Relaxed point defects in GdC2Ti4O4 (P2/m)

Each is one defect in a periodic cell, named by the atoms that it adds and removes. Nearby atoms may have rearranged, and its site needn't be the most stable one. Unless it was free, the lattice is the bulk crystal's, which may come from another functional.

One interstitial H atom (C8Gd4HO16Ti16, net moment 27.9 μB), relaxed in r2SCAN with the lattice free:
45
Lattice="5.1801 6.1835 0.0511 -5.1801 6.1835 -0.0511 15.4658 0 8.0976" pbc="T T T"
C 0.008 3.085 0.006
C -2.585 4.63 0
C -2.585 7.719 0
C 0.008 9.264 0.006
C 5.195 6.174 0.072
Ti 1.784 3.086 1.231
Ti -0.889 4.637 1.163
Ti 4.293 4.6 1.186
Ti 1.75 6.174 1.165
Ti -0.889 7.712 1.163
Ti 4.293 7.749 1.186
Ti 1.784 9.263 1.231
Ti 6.917 6.174 1.31
O 3.495 3.09 2.409
O 3.403 6.174 2.354
O 3.495 9.259 2.409
O 6.025 1.547 2.514
O 8.699 6.174 2.502
O 6.025 10.802 2.514
O 5.97 4.661 2.568
O 5.97 7.687 2.568
Gd 5.162 3.078 4.022
Gd 4.823 6.174 3.966
Gd 5.162 9.271 4.022
Gd 10.445 6.174 4.069
H 7.4 6.174 4.67
O 6.827 6.174 5.455
O 9.458 1.556 5.58
O 9.48 4.655 5.567
O 9.48 7.694 5.567
O 9.458 10.793 5.58
O 11.977 3.092 5.704
O 12.017 6.174 5.71
O 11.977 9.256 5.704
Ti 13.695 3.086 6.882
Ti 11.199 4.632 6.91
Ti 8.629 6.174 6.857
Ti 13.715 6.174 6.92
Ti 11.199 7.717 6.91
Ti 13.695 9.263 6.882
Ti 16.337 4.56 6.96
Ti 16.337 7.789 6.96
C 18.06 4.626 8.102
C 15.476 6.174 8.07
C 18.06 7.723 8.102
